Relaxed structures from a DFT study of Cl on O's site next to interstitial H in Cu2O (Pn-3m)

They can include metastable forms and reference structures, such as a clean host or a free molecule. Learned potentials proposed many of the starting structures, and made any amorphous part.

A periodic cell (ClCu80HO39), relaxed in HSE06:
121
Lattice="-8.5633 4.2816 8.5633 8.5633 -8.5633 4.2816 8.5633 4.2816 8.5633" pbc="T T T"
Cu 1.06 -1.06 1.051
O 2.162 -2.099 2.111
Cu 3.327 -0.974 3.05
Cu 1.047 1.113 3.134
O 4.413 0.11 4.145
O -0.026 0.017 4.188
O 4.24 -4.19 4.339
Cu 1.424 -0.803 5.043
Cu 3.232 -2.749 5.083
Cu 3.327 1.195 5.244
Cu 5.409 -1.007 5.281
Cu -1.027 1.037 5.347
Cu 7.471 -7.475 5.353
Cu 5.309 -5.283 5.394
Cu 7.462 -3.185 5.383
H 2.862 -1.203 5.482
O 6.413 -6.386 6.411
O 6.353 -2.133 6.429
O 2.171 2.132 6.383
O -2.022 2.039 6.532
O 6.349 2.065 6.502
Cu 3.214 -0.857 7.042
Cl 2.162 -3.095 7.3
Cu 1.123 1.022 7.443
Cu 7.498 -5.341 7.494
Cu 9.63 -3.213 7.497
Cu 7.457 -1.092 7.496
Cu -1.103 -1.019 7.463
Cu -3.177 1.018 7.546
Cu 5.279 0.975 7.537
Cu -5.284 3.199 7.522
Cu -0.966 3.173 7.532
Cu 3.197 3.201 7.496
Cu 5.432 -3.274 7.571
Cu 7.425 3.153 7.562
O 4.188 -0.142 8.528
O 0.035 -0.03 8.527
O 0.113 4.269 8.546
O 8.571 -4.279 8.576
O 8.555 -0.042 8.562
O 4.218 4.266 8.617
O 8.519 4.273 8.571
O 4.46 -4.39 8.691
Cu 9.657 -5.347 9.624
Cu 11.807 -3.194 9.64
Cu 1.043 -1.136 9.636
Cu 5.323 -1.132 9.613
Cu 9.65 -1.073 9.64
Cu -1.025 1.037 9.625
Cu 3.187 0.975 9.606
Cu 7.483 1.035 9.616
Cu -3.154 3.2 9.632
Cu 1.134 3.179 9.633
Cu 5.32 3.188 9.64
Cu 5.508 -5.443 9.746
Cu 7.526 -3.187 9.655
Cu 3.347 -3.325 9.776
O 2.132 -2.22 10.688
O 6.475 -2.089 10.719
O 10.763 -2.094 10.709
O -2.103 2.102 10.699
O 2.173 2.082 10.694
O 6.411 2.107 10.677
Cu -3.117 5.414 11.608
Cu 3.172 -1.109 11.74
Cu 5.319 1.057 11.735
Cu 7.469 3.206 11.717
Cu 1.058 -3.249 11.783
Cu 5.407 -3.192 11.766
Cu 9.712 -3.187 11.767
Cu 7.552 -1.01 11.782
Cu 11.78 -1.006 11.819
Cu -3.208 1.083 11.794
Cu 1.077 1.063 11.781
Cu 9.688 1.133 11.801
Cu -1.055 3.195 11.771
Cu 3.223 3.18 11.755
Cu 1.072 5.358 11.815
Cu 5.35 5.37 11.754
Cu 13.832 -3.172 11.88
Cu -1.099 -1.014 11.856
O 4.353 -4.274 12.849
O 4.218 0.012 12.788
O 4.288 4.27 12.809
O 0.003 0.046 12.891
O 8.621 0.059 12.873
O -0.024 4.287 12.858
Cu 7.584 -3.197 13.826
Cu 5.341 -1.035 13.806
Cu 3.255 -3.199 13.891
Cu 9.644 -1.073 13.949
Cu 1.086 -1.047 13.919
Cu 3.178 1.074 13.89
Cu 7.499 1.109 13.9
Cu 1.051 3.212 13.915
Cu 5.351 3.214 13.883
Cu 3.245 5.324 13.921
Cu 11.745 -3.203 13.978
Cu -1.118 5.308 13.971
O 6.481 -2.089 14.801
O 2.18 -2.12 14.956
O 2.123 2.136 14.977
O 6.414 2.158 14.973
O 10.713 -2.12 15.06
O 2.218 6.361 15.06
Cu 3.238 -1.055 16.048
Cu 5.36 1.074 16.064
Cu 3.194 3.193 16.05
Cu 1.099 5.305 16.092
Cu 7.353 -1.22 16.167
Cu 11.919 -1.208 16.183
Cu 8.585 1.073 16.231
O 4.305 -0.004 17.144
O 4.257 4.257 17.128
O 8.189 -0.32 17.527
Cu 3.207 5.36 18.183
Cu 5.311 -1.114 18.257
Cu 5.298 3.237 18.261
Cu 9.532 -1.229 18.395
Cu 7.273 0.955 18.476
O 6.326 2.224 19.409

A periodic cell (ClCu80HO39, charge -1, net moment 1 μB), relaxed in HSE06:
121
Lattice="-8.5633 4.2816 8.5633 8.5633 -8.5633 4.2816 8.5633 4.2816 8.5633" pbc="T T T"
Cu 1.068 -1.049 1.059
O 2.132 -2.091 2.156
Cu 3.298 -0.961 3.092
Cu 1.12 1.086 3.124
O 0.077 -0.02 4.15
O 4.412 0.125 4.154
O 4.17 -4.135 4.398
Cu 3.124 -2.654 5.104
Cu 7.493 -7.46 5.312
Cu 5.374 -1.019 5.299
Cu 3.303 1.178 5.257
Cu 5.287 -5.247 5.394
Cu 7.44 -3.195 5.375
H 2.519 -1.141 5.42
Cu -0.919 0.935 5.357
Cu 0.811 -1.318 5.537
O 6.429 -6.368 6.362
O 6.328 -2.161 6.44
O 2.15 2.089 6.424
O 6.405 2.094 6.46
O -1.884 1.866 6.637
Cu 3.149 -0.821 6.934
Cu -1.067 -1.111 7.407
Cu 7.528 -5.359 7.476
Cu 9.623 -3.219 7.495
Cl 2.645 -3.126 7.494
Cu 7.436 -1.101 7.484
Cu 1.1 0.959 7.485
Cu 5.305 0.996 7.473
Cu -5.275 3.184 7.539
Cu 3.187 3.194 7.496
Cu 7.48 3.188 7.506
Cu 5.536 -3.369 7.643
Cu -3.146 0.934 7.613
Cu -0.914 3.109 7.601
O 4.194 -0.129 8.436
O 8.532 -0.037 8.543
O 8.597 -4.306 8.585
O 0.015 -0.078 8.593
O -4.181 4.261 8.59
O 4.649 -4.547 8.813
Cu 5.305 -1.132 9.545
Cu 9.663 -5.384 9.643
Cu 7.53 -3.208 9.644
Cu 1.098 -1.169 9.647
Cu 9.623 -1.056 9.644
Cu 3.199 0.964 9.55
Cu 7.468 1.055 9.599
Cu 1.134 3.182 9.639
Cu 5.323 3.222 9.611
Cu 11.769 -3.185 9.682
Cu -1.035 0.996 9.68
Cu -3.145 3.174 9.671
Cu 5.668 -5.608 9.856
Cu 3.485 -3.423 9.859
O 2.224 -2.246 10.68
O 6.435 -2.11 10.671
O 10.736 -2.062 10.737
O -2.112 2.075 10.749
O 2.182 2.053 10.665
O 6.41 2.147 10.66
Cu 3.22 -1.108 11.735
Cu 7.499 -1.038 11.746
Cu 5.325 1.087 11.721
Cu 3.207 3.19 11.71
Cu 7.508 3.227 11.696
Cu 5.367 5.38 11.707
Cu -3.1 5.457 11.655
Cu 1.116 -3.248 11.762
Cu 5.418 -3.213 11.773
Cu 9.689 -3.166 11.792
Cu 13.871 -3.193 11.813
Cu -1.09 -1.046 11.809
Cu 1.074 1.046 11.761
Cu -3.252 1.094 11.846
Cu 9.63 1.131 11.826
Cu -1.049 3.199 11.774
Cu 1.111 5.407 11.776
Cu 11.746 -0.964 11.854
O 4.242 4.322 12.748
O 4.235 0.034 12.786
O 8.544 0.019 12.844
O 0.01 4.318 12.806
O 8.659 -4.266 12.869
O 12.784 -4.267 12.858
O -0.023 0.04 12.867
Cu 5.357 -1 13.829
Cu 3.281 -3.207 13.893
Cu 7.57 -3.159 13.869
Cu 11.763 -3.155 13.947
Cu 1.078 -1.042 13.894
Cu 3.164 1.086 13.879
Cu 7.472 1.171 13.921
Cu 1.046 3.229 13.889
Cu 5.225 3.236 13.858
Cu -1.072 5.349 13.915
Cu 3.217 5.351 13.906
Cu 9.638 -1.011 13.959
O 2.193 -2.107 14.921
O 6.493 -2.03 14.859
O 10.758 -2.051 15.042
O 2.092 2.144 14.966
O 6.216 2.168 14.961
O 2.196 6.386 15.057
Cu 8.982 1.204 15.875
Cu 3.217 -1.063 16.059
Cu 7.482 -1.07 16.092
Cu 5.234 1.077 16.071
Cu 3.154 3.197 16.065
Cu 1.075 5.322 16.079
Cu 12.025 -1.257 16.228
O 4.248 -0.017 17.191
O 4.209 4.244 17.177
O 8.475 -0.108 17.296
Cu 5.342 -1.094 18.24
Cu 3.174 5.364 18.229
Cu 9.628 -1.135 18.299
Cu 7.434 1.024 18.297
Cu 5.299 3.202 18.252
O 6.389 2.16 19.322
O 8.558 0.007 21.388

A periodic cell (ClCu80HO39, charge +1, net moment 1 μB), relaxed in DD-r2SCAN (12.1% exact exchange):
121
Lattice="-8.4975 4.2487 8.4975 8.4975 -8.4975 4.2487 8.4975 4.2487 8.4975" pbc="T T T"
Cu 1.05 -1.049 1.049
O 2.135 -2.051 2.142
Cu 0.996 1.032 2.975
Cu 3.201 -1.01 3.217
O 4.289 -4.23 4.226
O 4.244 0.027 4.31
O 0.056 0.071 4.298
Cu 7.408 -7.518 5.243
Cu 5.289 -5.375 5.249
Cu 7.436 -3.175 5.237
Cu 3.215 -3.227 5.325
Cu 5.345 -1.09 5.278
Cu -1.265 1.013 5.26
Cu 1.125 -1.064 5.371
Cu 1.142 1.468 5.395
Cu 3.356 0.658 5.874
O 6.312 -6.489 6.293
O 2.16 -2.196 6.421
O 6.389 -2.157 6.36
O 6.251 2.075 6.371
O -2.152 2.173 6.381
Cu 7.31 -5.296 7.246
Cu 9.498 -3.026 7.215
Cu 5.307 -3.219 7.407
Cu 7.421 -1.054 7.413
Cu 7.358 3.138 7.396
Cu -5.345 3.181 7.439
Cu 1.056 -3.231 7.465
Cu 3.294 -1.241 7.546
Cu -1.027 -1.014 7.457
Cu 5.305 0.96 7.499
Cu -3.195 1.109 7.461
Cu 3.252 2.495 7.503
Cu -1.13 3.238 7.501
Cu 1.625 0.664 7.613
O 8.351 -4.109 8.24
O 4.119 4.036 8.345
O 4.22 -4.263 8.465
O 0.067 0.017 8.499
O 8.436 0.05 8.477
O -4.306 4.227 8.535
O 4.407 -0.208 8.633
H 8.961 -4.625 8.798
Cu 7.372 -3.107 9.499
Cu 11.752 -2.959 9.465
Cu 9.531 -0.972 9.538
Cu 3.28 0.956 9.544
Cu -1.011 1.087 9.529
Cu 1.082 3.168 9.503
Cu 5.259 3.156 9.497
Cu 5.274 -5.291 9.559
Cu 3.173 -3.222 9.566
Cu 1.043 -1.094 9.596
Cu 7.416 1.122 9.571
Cu -3.195 3.182 9.566
Cu 5.453 -1.169 9.758
Cl 10.236 -5.032 10.238
O 2.172 2.073 10.513
O 2.136 -2.144 10.64
O 10.599 -2.007 10.596
O -2.089 2.131 10.594
O 6.378 2.211 10.631
O 6.507 -2.194 10.83
Cu 13.696 -3.315 11.637
Cu 1.077 1.06 11.592
Cu 3.179 3.152 11.619
Cu 1.078 5.314 11.634
Cu 1.046 -3.219 11.658
Cu -1.1 -1.084 11.658
Cu 3.211 -1.074 11.685
Cu 11.691 -0.995 11.655
Cu -3.145 1.073 11.66
Cu 5.348 1.099 11.678
Cu 9.601 1.144 11.733
Cu -1.057 3.217 11.659
Cu 7.461 3.253 11.707
Cu 5.262 5.244 11.654
Cu -3.221 5.342 11.729
Cu 5.336 -3.233 11.794
Cu 9.503 -2.974 11.775
Cu 7.54 -1.036 11.818
O -0.013 0.023 12.65
O 4.285 0.012 12.712
O 4.194 4.218 12.731
O -0.027 4.315 12.717
O 8.497 -4.207 12.771
O 8.578 0.092 12.834
Cu 11.661 -3.328 13.688
Cu 1.057 -1.007 13.727
Cu 3.229 1.108 13.748
Cu 1.084 3.27 13.735
Cu 3.159 -3.147 13.805
Cu 9.633 -1.068 13.812
Cu 5.309 -1.044 13.817
Cu 5.306 3.22 13.8
Cu -1.125 5.329 13.791
Cu 3.149 5.307 13.784
Cu 7.427 -3.185 13.86
Cu 7.481 1.14 13.858
O 10.697 -2.206 14.8
O 2.099 -2.044 14.827
O 2.195 2.236 14.77
O 6.343 -2.117 14.895
O 6.395 2.207 14.878
O 2.105 6.378 14.852
Cu 3.227 -0.976 15.83
Cu 11.703 -1.118 15.888
Cu 5.34 1.114 15.918
Cu 3.218 3.247 15.924
Cu 1.026 5.337 15.914
Cu 7.398 -1.053 15.956
O -0.025 8.433 16.925
O 8.449 0.008 17.024
O 4.254 0.063 16.957
O 4.26 4.291 17.028
Cu 5.242 -1.065 18.036
Cu 9.522 -1.063 18.058
Cu 7.377 1.053 18.095
Cu 5.278 3.177 18.091
Cu 3.198 5.37 18.078
O 6.291 2.075 19.17

A periodic cell (ClCu80HO39), relaxed in DD-r2SCAN (12.1% exact exchange):
121
Lattice="-8.4975 4.2487 8.4975 8.4975 -8.4975 4.2487 8.4975 4.2487 8.4975" pbc="T T T"
Cu 1.039 -1.044 1.031
O 2.134 -2.068 2.088
Cu 3.305 -0.945 2.999
Cu 1.017 1.109 3.098
O -0.047 0.016 4.146
O 4.384 0.138 4.081
O 4.177 -4.149 4.339
Cu 3.162 -2.691 5.006
Cu 1.402 -0.79 4.992
Cu 5.348 -0.984 5.22
Cu 3.306 1.21 5.179
Cu 7.411 -7.411 5.303
Cu 7.374 -3.151 5.339
Cu -1.023 1.025 5.313
Cu 5.252 -5.234 5.37
H 2.844 -1.156 5.395
O 2.15 2.119 6.32
O 6.364 -6.333 6.359
O 6.26 -2.114 6.372
O -1.989 2.011 6.516
O 6.285 2.047 6.452
Cu 3.138 -0.826 6.94
Cl 2.169 -3.102 7.232
Cu 7.438 -5.295 7.437
Cu 9.541 -3.181 7.431
Cu 7.369 -1.083 7.423
Cu -1.132 -0.986 7.393
Cu 1.11 1.01 7.37
Cu 3.167 3.182 7.424
Cu 5.401 -3.267 7.529
Cu 5.218 0.945 7.464
Cu -3.161 1.007 7.504
Cu 7.356 3.13 7.497
Cu -5.23 3.182 7.467
Cu -0.95 3.159 7.493
O 4.128 -0.185 8.428
O 8.496 -4.236 8.513
O 0.014 -0.017 8.451
O 8.471 -0.046 8.475
O 4.181 4.236 8.537
O 4.443 -4.382 8.643
Cu 9.577 -5.296 9.546
Cu 1.008 -1.132 9.541
Cu 5.265 -1.142 9.519
Cu 3.144 0.932 9.501
Cu 7.411 1.024 9.525
Cu 1.123 3.153 9.548
Cu 11.711 -3.158 9.559
Cu 7.466 -3.144 9.584
Cu 9.563 -1.057 9.553
Cu -1.032 1.031 9.557
Cu -3.134 3.18 9.567
Cu 5.272 3.16 9.55
Cu 5.485 -5.417 9.699
Cu 3.341 -3.318 9.716
O 2.104 -2.212 10.568
O 10.68 -2.056 10.616
O 6.427 -2.048 10.637
O 2.146 2.038 10.583
O -2.108 2.076 10.63
O 6.347 2.083 10.583
Cu -3.077 5.41 11.498
Cu 3.126 -1.108 11.623
Cu 5.255 1.045 11.63
Cu 3.179 3.139 11.633
Cu 7.391 3.179 11.617
Cu 5.296 5.328 11.645
Cu 1.045 -3.225 11.673
Cu 5.37 -3.149 11.674
Cu 9.641 -3.14 11.674
Cu 7.493 -0.973 11.693
Cu 11.677 -0.985 11.739
Cu 1.05 1.05 11.676
Cu -3.208 1.073 11.727
Cu 9.608 1.149 11.721
Cu -1.063 3.173 11.679
Cu 1.061 5.329 11.713
Cu 13.725 -3.145 11.775
Cu -1.102 -0.997 11.76
O 8.617 -4.237 12.734
O 16.942 -4.25 12.738
O 4.155 0.007 12.67
O 4.224 4.236 12.674
O -0.038 4.27 12.743
O 4.33 -4.227 12.752
O -0.017 0.057 12.795
O 8.55 0.081 12.787
Cu 7.538 -3.134 13.718
Cu 5.291 -1.005 13.687
Cu 5.276 3.197 13.75
Cu 3.228 -3.165 13.781
Cu 9.566 -1.07 13.828
Cu 1.063 -1.031 13.809
Cu 3.127 1.066 13.765
Cu 7.423 1.12 13.803
Cu 1.023 3.196 13.791
Cu 3.21 5.282 13.799
Cu 11.654 -3.173 13.861
Cu -1.122 5.275 13.855
O 6.449 -2.019 14.678
O 2.151 -2.1 14.833
O 2.084 2.124 14.844
O 6.324 2.164 14.847
O 10.637 -2.093 14.939
O 2.217 6.308 14.955
Cu 3.202 -1.043 15.919
Cu 5.293 1.078 15.932
Cu 3.146 3.17 15.916
Cu 7.33 -1.169 16.037
Cu 1.086 5.263 15.962
Cu 11.852 -1.229 16.07
Cu 8.519 1.148 16.103
O 4.264 -0.001 17.008
O 4.199 4.22 16.995
O 8.184 -0.286 17.378
Cu 3.162 5.323 18.038
Cu 5.265 -1.1 18.114
Cu 5.241 3.213 18.117
Cu 9.487 -1.212 18.255
Cu 7.239 0.952 18.326
O 6.278 2.209 19.245

A periodic cell (ClCu80HO39, charge -1, net moment 1 μB), relaxed in DD-r2SCAN (12.1% exact exchange):
121
Lattice="-8.4975 4.2487 8.4975 8.4975 -8.4975 4.2487 8.4975 4.2487 8.4975" pbc="T T T"
Cu 1.057 -1.031 1.047
O 2.112 -2.06 2.141
Cu 3.292 -0.93 3.039
Cu 1.128 1.097 3.082
O 0.103 -0.015 4.1
O 4.39 0.155 4.098
O 4.084 -4.073 4.417
Cu 3.036 -2.573 5.04
Cu 5.306 -1.001 5.25
Cu 3.301 1.209 5.202
Cu 7.429 -7.389 5.262
Cu 7.34 -3.163 5.337
H 2.445 -1.071 5.33
Cu -0.884 0.912 5.321
Cu 5.215 -5.183 5.38
Cu 0.757 -1.33 5.477
O 6.372 -6.305 6.306
O 6.223 -2.149 6.396
O 2.139 2.075 6.381
O 6.359 2.068 6.414
O -1.841 1.806 6.616
Cu 3.087 -0.767 6.818
Cu -1.055 -1.125 7.345
Cu 7.472 -5.311 7.412
Cu 9.538 -3.189 7.434
Cu 7.339 -1.099 7.419
Cu 1.093 0.946 7.431
Cu 5.251 0.974 7.407
Cu 3.156 3.184 7.448
Cu 7.423 3.161 7.448
Cl 2.682 -3.052 7.463
Cu -5.221 3.154 7.5
Cu 5.5 -3.374 7.611
Cu -3.117 0.902 7.577
Cu -0.896 3.067 7.56
O 4.129 -0.147 8.342
O 8.534 -4.276 8.522
O 0.011 -0.093 8.525
O 8.44 -0.046 8.464
O -4.129 4.224 8.542
O 4.628 -4.55 8.781
Cu 5.238 -1.136 9.446
Cu 3.157 0.94 9.461
Cu 7.395 1.05 9.514
Cu 5.275 3.217 9.538
Cu 9.595 -5.343 9.574
Cu 7.468 -3.18 9.561
Cu 11.677 -3.145 9.624
Cu 1.084 -1.164 9.586
Cu 9.532 -1.044 9.566
Cu -1.036 0.961 9.616
Cu -3.116 3.129 9.616
Cu 1.123 3.159 9.563
Cu 5.647 -5.609 9.812
Cu 3.475 -3.431 9.819
O 2.216 -2.239 10.59
O 6.365 -2.095 10.57
O 2.158 2.026 10.575
O 6.358 2.144 10.573
O 10.649 -2.02 10.661
O -2.107 2.023 10.688
Cu 3.192 -1.096 11.638
Cu 7.42 -1.027 11.633
Cu 5.276 1.093 11.624
Cu 3.176 3.16 11.608
Cu 7.46 3.215 11.593
Cu 5.321 5.34 11.603
Cu -3.054 5.449 11.551
Cu 1.11 -3.224 11.668
Cu 5.377 -3.187 11.686
Cu 13.767 -3.17 11.717
Cu 9.611 -3.126 11.702
Cu -1.088 -1.041 11.712
Cu 1.046 1.041 11.667
Cu 9.542 1.137 11.733
Cu -1.05 3.163 11.68
Cu 1.101 5.393 11.675
Cu 11.63 -0.93 11.791
Cu -3.261 1.084 11.793
O 4.203 4.288 12.635
O 4.189 0.049 12.68
O 8.451 0.023 12.725
O 0.004 4.297 12.679
O 8.591 -4.223 12.77
O 12.672 -4.21 12.768
O -0.053 0.056 12.772
Cu 5.316 -0.967 13.714
Cu 5.166 3.206 13.748
Cu 3.269 -3.172 13.785
Cu 7.517 -3.109 13.756
Cu 11.664 -3.092 13.844
Cu 1.057 -1.012 13.781
Cu 9.545 -0.978 13.847
Cu 3.118 1.089 13.763
Cu 7.394 1.16 13.812
Cu 1.021 3.217 13.766
Cu -1.064 5.31 13.796
Cu 3.191 5.303 13.799
O 6.465 -1.969 14.737
O 2.185 -2.063 14.785
O 2.053 2.14 14.842
O 6.147 2.149 14.85
O 10.672 -1.986 14.932
O 2.192 6.326 14.962
Cu 8.954 1.193 15.693
Cu 3.193 -1.041 15.94
Cu 3.109 3.173 15.945
Cu 7.468 -1.036 15.964
Cu 5.174 1.073 15.958
Cu 1.057 5.273 15.957
Cu 11.943 -1.256 16.128
O 8.485 -0.083 17.142
O 4.211 -0.014 17.082
O 4.161 4.198 17.06
Cu 5.308 -1.084 18.111
Cu 7.419 1.011 18.143
Cu 5.254 3.159 18.116
Cu 3.139 5.323 18.096
Cu 9.593 -1.124 18.16
O 6.356 2.122 19.159
O 8.486 0.015 21.219

A periodic cell (ClCu80HO39), relaxed in r2SCAN:
121
Lattice="-8.4939 4.2469 8.4939 8.4939 -8.4939 4.2469 8.4939 4.2469 8.4939" pbc="T T T"
Cu 1.028 -1.033 1.016
O 2.109 -2.054 2.085
Cu 3.291 -0.933 2.993
Cu 0.998 1.109 3.088
O -0.064 0.017 4.14
O 4.369 0.159 4.075
O 4.161 -4.157 4.379
Cu 3.141 -2.647 4.946
Cu 1.373 -0.774 5.03
Cu 5.316 -0.982 5.218
Cu 3.301 1.239 5.176
Cu 7.422 -7.406 5.293
Cu 7.34 -3.151 5.341
Cu -1.017 1.02 5.333
Cu 5.254 -5.245 5.39
H 2.84 -1.121 5.373
O 2.146 2.15 6.32
O 6.369 -6.353 6.367
O 6.215 -2.123 6.375
O 6.282 2.052 6.449
O -1.952 1.984 6.579
Cu 3.075 -0.771 6.915
Cl 2.301 -3.174 7.168
Cu 7.437 -5.301 7.439
Cu 9.526 -3.178 7.42
Cu 7.332 -1.091 7.414
Cu -1.153 -0.98 7.408
Cu 5.217 0.925 7.449
Cu 1.111 1.014 7.355
Cu 3.176 3.202 7.417
Cu -3.161 0.997 7.541
Cu 7.361 3.143 7.476
Cu -5.218 3.173 7.464
Cu -0.935 3.172 7.532
Cu 5.446 -3.311 7.567
O 4.131 -0.231 8.4
O -0.004 0.013 8.45
O 8.48 -4.221 8.511
O 8.446 -0.054 8.457
O 4.211 4.24 8.522
O 4.484 -4.439 8.67
Cu 9.568 -5.268 9.546
Cu 5.267 -1.17 9.511
Cu 0.994 -1.143 9.491
Cu 9.545 -1.051 9.543
Cu 3.144 0.891 9.466
Cu 7.397 1.016 9.517
Cu 1.123 3.15 9.543
Cu 5.282 3.15 9.542
Cu 7.466 -3.124 9.593
Cu 11.694 -3.148 9.559
Cu -1.051 1.04 9.576
Cu -3.149 3.181 9.585
Cu 5.521 -5.452 9.748
Cu 3.39 -3.35 9.727
O 2.112 -2.227 10.493
O 2.138 1.996 10.544
O 10.673 -2.034 10.612
O 6.336 2.064 10.587
O 6.441 -2.027 10.66
O -2.138 2.071 10.653
Cu -3.073 5.436 11.51
Cu 1.068 -3.222 11.631
Cu 3.115 -1.129 11.576
Cu 5.232 1.026 11.622
Cu 3.165 3.097 11.603
Cu 7.369 3.176 11.613
Cu 5.286 5.295 11.632
Cu 13.753 -3.153 11.741
Cu 5.376 -3.138 11.68
Cu 9.639 -3.107 11.69
Cu -1.108 -0.997 11.739
Cu 7.498 -0.943 11.719
Cu 1.029 1.037 11.654
Cu 9.598 1.172 11.745
Cu -1.086 3.171 11.69
Cu 1.068 5.316 11.705
Cu 11.672 -0.981 11.751
Cu -3.228 1.063 11.758
O 4.125 -0.02 12.648
O 4.199 4.202 12.647
O 4.332 -4.223 12.748
O -0.047 4.273 12.734
O 8.617 -4.201 12.759
O -0.04 0.064 12.789
O 8.554 0.101 12.825
Cu 7.542 -3.089 13.741
Cu 5.273 -0.998 13.688
Cu 3.105 1.048 13.741
Cu 5.25 3.18 13.736
Cu 3.221 -3.167 13.772
Cu 9.559 -1.111 13.813
Cu 1.043 -1.03 13.796
Cu 1.011 3.192 13.777
Cu -1.124 5.281 13.848
Cu 3.198 5.254 13.781
Cu 11.671 -3.18 13.85
Cu 7.429 1.128 13.861
O 6.448 -1.973 14.7
O 2.136 -2.102 14.816
O 2.074 2.117 14.823
O 10.65 -2.109 14.934
O 6.286 2.172 14.86
O 2.228 6.286 14.955
Cu 3.183 -1.047 15.909
Cu 5.251 1.082 15.931
Cu 3.125 3.161 15.908
Cu 7.372 -1.102 16.018
Cu 1.076 5.253 15.951
Cu 11.889 -1.292 16.088
Cu 8.663 1.275 16.104
O 4.239 -0.007 17.008
O 4.166 4.212 17
O 8.301 -0.224 17.311
Cu 3.131 5.323 18.035
Cu 5.268 -1.091 18.102
Cu 5.229 3.203 18.103
Cu 9.524 -1.21 18.235
Cu 7.294 0.961 18.265
O 6.303 2.193 19.195
O 8.453 0.019 21.197

A periodic cell (ClCu80HO39, charge -1, net moment 1 μB), relaxed in r2SCAN:
121
Lattice="-8.4939 4.2469 8.4939 8.4939 -8.4939 4.2469 8.4939 4.2469 8.4939" pbc="T T T"
Cu 1.057 -1.029 1.04
O 2.115 -2.051 2.136
Cu 3.311 -0.925 3.019
Cu 1.129 1.119 3.069
Cu 5.202 -3.171 3.337
O 0.12 -0.007 4.089
O 4.388 0.173 4.085
O 4.037 -4.048 4.478
Cu 2.971 -2.531 5.032
Cu 5.278 -1.001 5.244
Cu 3.328 1.246 5.203
Cu 7.415 -7.386 5.257
Cu 7.299 -3.164 5.336
H 2.414 -1.015 5.312
Cu -0.866 0.903 5.324
Cu 5.185 -5.165 5.416
Cu 0.736 -1.366 5.422
O 6.363 -6.301 6.304
O 6.176 -2.159 6.398
O 6.371 2.049 6.399
O 2.157 2.093 6.394
O -1.831 1.779 6.626
Cu 3.086 -0.718 6.779
Cu -1.023 -1.151 7.332
Cu 7.474 -5.307 7.399
Cu 9.53 -3.182 7.424
Cu 7.309 -1.113 7.409
Cu 1.108 0.956 7.437
Cu 5.251 0.966 7.397
Cu 7.426 3.146 7.436
Cl 2.71 -2.962 7.518
Cu -5.214 3.152 7.517
Cu 3.16 3.213 7.462
Cu 5.508 -3.405 7.627
Cu -3.111 0.886 7.594
Cu -0.889 3.05 7.561
O 4.118 -0.143 8.337
O 8.421 -0.064 8.446
O 8.544 -4.284 8.513
O 0.026 -0.109 8.511
O -4.117 4.211 8.569
O 4.616 -4.566 8.803
Cu 5.228 -1.139 9.431
Cu 7.464 -3.189 9.538
Cu 3.152 0.945 9.458
Cu 7.382 1.041 9.496
Cu 5.276 3.235 9.546
Cu 9.61 -5.335 9.573
Cu 11.686 -3.129 9.639
Cu 1.074 -1.145 9.632
Cu 9.522 -1.047 9.556
Cu -1.039 0.923 9.612
Cu -3.117 3.093 9.633
Cu 1.121 3.161 9.554
Cu 5.645 -5.63 9.825
Cu 3.469 -3.453 9.856
O 6.34 -2.126 10.545
O 2.218 -2.237 10.606
O 2.148 2.027 10.575
O 6.361 2.146 10.563
O 10.655 -1.995 10.663
O -2.12 1.967 10.699
Cu -3.038 5.458 11.541
Cu 3.191 -1.089 11.648
Cu 7.399 -1.05 11.591
Cu 5.275 1.101 11.621
Cu 3.17 3.156 11.608
Cu 7.466 3.223 11.578
Cu 5.313 5.332 11.597
Cu 1.106 -3.224 11.674
Cu 5.366 -3.202 11.69
Cu 13.778 -3.177 11.709
Cu 9.613 -3.114 11.69
Cu -1.071 -1.061 11.691
Cu 1.027 1.04 11.661
Cu 9.534 1.143 11.722
Cu -1.058 3.128 11.664
Cu 1.103 5.404 11.654
Cu 11.612 -0.908 11.819
O 0 4.288 12.632
O 4.204 4.277 12.638
O 8.424 0.007 12.675
O 4.185 0.064 12.683
O 8.59 -4.218 12.752
O 12.667 -4.176 12.785
O -0.079 0.06 12.77
Cu 7.517 -3.101 13.736
Cu 5.316 -0.961 13.706
Cu 1.009 3.222 13.741
Cu 3.276 -3.167 13.794
Cu 1.045 -0.994 13.779
Cu 9.516 -0.959 13.831
Cu 3.107 1.104 13.76
Cu 7.368 1.138 13.772
Cu 5.157 3.189 13.756
Cu -1.058 5.296 13.763
Cu 3.188 5.293 13.801
Cu 11.659 -3.045 13.85
O 6.476 -1.956 14.725
O 2.192 -2.038 14.773
O 6.16 2.135 14.845
O 2.037 2.157 14.832
O 10.657 -1.935 14.934
O 2.198 6.316 14.974
Cu 8.997 1.143 15.587
Cu 3.196 -1.032 15.946
Cu 7.504 -1.034 15.946
Cu 3.103 3.172 15.943
Cu 5.169 1.078 15.956
Cu 1.05 5.261 15.951
Cu 11.938 -1.259 16.14
O 8.549 -0.073 17.098
O 4.216 -0.007 17.091
O 4.161 4.179 17.071
Cu 5.322 -1.085 18.103
Cu 9.619 -1.127 18.146
Cu 7.462 0.99 18.112
Cu 5.263 3.13 18.11
Cu 3.141 5.317 18.096
O 6.382 2.087 19.131
O 8.471 0.01 21.209
